Relaxed surfaces of TaCu3S2Se2 (Cmm2)

Miller indices refer to the conventional cell with roughly a = 7.9 Å, b = 7.9 Å, c = 5.6 Å. A slab's termination, or an adsorbate's site, needn't be the most stable one. Unless it was free, the lattice is the bulk crystal's, which may come from another functional.

A (110) slab (18 Cu, 12 S, 12 Se and 6 Ta atoms), relaxed in r2SCAN:
48
Lattice="7.8882 0 0 0.0109 7.8881 0 0 0 31.6369" pbc="T T F"
Cu 0.034 0.076 7.753
Se 3.951 1.928 8.793
Se 0.013 5.891 8.815
S 0.01 1.911 8.982
S 3.957 5.888 8.96
Ta 3.963 3.935 10.146
Cu 1.988 1.962 10.249
Cu 5.893 1.895 10.253
Cu 2.051 5.928 10.257
Cu 5.835 6 10.27
Ta 0.021 7.87 10.321
S 2.072 3.933 11.495
Se 5.92 3.932 11.63
S 5.997 7.883 11.6
Se 1.993 7.876 11.735
Cu 3.856 3.924 12.977
Cu 7.799 7.864 13.075
Se 3.838 1.838 14.356
Se 7.778 5.787 14.402
S 7.776 1.766 14.546
S 3.838 5.718 14.486
Cu 5.814 1.807 15.825
Cu 1.832 1.871 15.818
Ta 3.845 3.81 15.783
Cu 1.901 5.776 15.811
Cu 5.748 5.849 15.818
Ta 7.789 7.749 15.853
S 1.94 3.815 17.091
Se 5.806 3.818 17.235
S 5.881 7.759 17.15
Se 1.873 7.752 17.281
Cu 3.73 3.801 18.562
Cu 7.675 7.738 18.66
Se 3.715 1.718 19.902
S 3.713 5.602 20.037
Se 7.664 5.674 20.007
S 7.657 1.634 20.142
Ta 3.723 3.69 21.316
Cu 1.741 1.715 21.388
Cu 5.662 1.658 21.38
Cu 1.813 5.698 21.384
Cu 5.596 5.762 21.367
Ta 7.664 7.631 21.491
S 1.794 3.692 22.655
S 5.711 7.64 22.677
Se 5.702 3.696 22.822
Se 1.783 7.64 22.844
Cu 3.629 3.667 23.884

A (110) slab (9 Cu, 6 S, 6 Se and 3 Ta atoms), relaxed in r2SCAN with the first 10 atoms held:
24
Lattice="5.5739 0 0 0 5.5816 0 0 0 30.2871" pbc="T T F"
Se 1.406 1.396 11.679
Cu 5.52 5.495 13.029
Se 1.406 4.013 14.379
S 4.242 1.171 14.516
Cu 5.52 2.618 15.818
Ta 0.02 5.409 15.818
Cu 2.829 5.409 15.818
S 4.242 4.066 17.121
Se 1.406 1.223 17.258
Cu 5.52 5.323 18.608
Cu 5.532 0.079 7.661
Se 1.406 4.177 8.728
S 4.228 1.354 8.905
Cu 5.519 2.787 10.229
Cu 2.823 5.578 10.225
Ta 0.019 5.576 10.268
S 4.232 4.23 11.535
Se 1.397 3.858 19.931
S 4.243 1.002 20.062
Cu 5.508 2.452 21.372
Ta 0.009 5.243 21.408
Cu 2.817 5.26 21.375
S 4.209 3.885 22.606
Se 1.403 1.079 22.766

A (001) slab (18 Cu, 12 S, 12 Se and 6 Ta atoms), relaxed in r2SCAN with the first 18 atoms held:
48
Lattice="7.7707 0 0 0 8.0147 0 0 0 31.6217" pbc="T T F"
Cu 0 0 13.024
Cu 3.885 4.007 13.024
S 0 1.871 14.436
S 3.885 2.136 14.436
S 3.885 5.879 14.436
S 0 6.143 14.436
Cu 1.943 2.004 15.714
Cu 5.828 2.004 15.714
Cu 1.943 6.011 15.714
Cu 5.828 6.011 15.714
Ta 0 0 15.789
Ta 3.885 4.007 15.789
Se 2.005 0 17.174
Se 5.765 0 17.174
Se 1.88 4.007 17.174
Se 5.891 4.007 17.174
Cu 0 0 18.598
Cu 3.885 4.007 18.598
Cu 0 0 7.726
S 0 1.89 8.881
S 3.885 2.089 8.879
S 3.885 5.925 8.879
S 0 6.125 8.881
Ta 3.885 4.007 10.129
Cu 1.98 1.966 10.158
Cu 5.791 1.966 10.158
Cu 1.98 6.049 10.158
Cu 5.791 6.049 10.158
Ta 0 0 10.281
Se 2.012 0 11.643
Se 5.759 0 11.643
Se 1.899 4.007 11.566
Se 5.872 4.007 11.566
S 0 1.863 20.037
S 3.885 2.13 19.975
S 3.885 5.885 19.975
S 0 6.152 20.037
Cu 1.98 1.953 21.274
Cu 5.791 1.953 21.274
Ta 3.885 4.007 21.306
Cu 1.98 6.062 21.274
Cu 5.791 6.062 21.274
Ta 0 0 21.426
Se 2.023 0 22.738
Se 5.748 0 22.738
Se 1.859 4.007 22.734
Se 5.911 4.007 22.734
Cu 3.885 4.007 23.884

A (010) slab (9 Cu, 6 S, 6 Se and 3 Ta atoms), relaxed in r2SCAN:
24
Lattice="5.5739 0 0 0 8.0147 0 0 0 26.6812" pbc="T T F"
Se 1.444 7.846 7.43
Cu 0.104 6.011 7.868
Ta 0.005 0.041 9.433
S 4.197 1.848 9.456
S 4.229 6.118 9.533
Cu 2.814 7.987 9.458
Se 1.39 4.024 11.333
Se 1.386 0.055 11.449
Cu 5.449 2.024 11.383
Cu 5.55 6.064 11.422
S 4.213 2.168 13.341
Ta 0.008 4.026 13.341
Cu 2.814 4.041 13.341
S 4.243 5.908 13.341
Se 1.386 0.055 15.232
Cu 5.449 2.024 15.298
Se 1.39 4.024 15.348
Cu 5.55 6.064 15.259
S 4.229 6.118 17.149
Ta 0.005 0.041 17.249
S 4.197 1.848 17.225
Cu 2.814 7.987 17.223
Cu 0.104 6.011 18.814
Se 1.444 7.846 19.251

A (111) slab (9 Cu, 6 S, 6 Se and 3 Ta atoms), relaxed in r2SCAN with the first 12 atoms held:
24
Lattice="5.5816 0 0 -0.1725 7.8863 0 0 0 26.7399" pbc="T T F"
Cu -0.086 5.875 11.325
Cu 0 2 11.393
Se 4.013 7.862 11.404
S 4.238 3.919 11.472
S 1.343 2.076 13.313
Cu 2.791 3.901 13.296
Ta 0 3.954 13.349
Se 1.396 5.952 13.312
Cu 0.086 1.928 15.268
Se 4.186 3.915 15.347
Cu 0 5.939 15.336
S 4.238 7.859 15.415
S 3.995 7.67 7.529
Cu 5.258 5.894 7.8
Ta 5.563 0.021 9.385
Se 1.39 1.969 9.363
S 1.176 5.97 9.42
Cu 2.6 7.809 9.371
S 1.357 5.973 17.192
Cu 2.783 7.81 17.23
Ta 0.159 0.011 17.308
Se 1.56 1.96 17.262
Cu -0.083 5.84 18.862
Se 4.128 7.654 19.3
